Relaxed crystal structures

LaPtSn (P63/mmc), relaxed in r2SCAN:
{"group": "P6_3/mmc", "cell": {"a": 4.697, "c": 7.849}, "sites": [["La", "2a", 0, 0, 0], ["Pt", "2c", "1/3", "2/3", 0.25], ["Sn", "2d", "1/3", "2/3", 0.75]]}
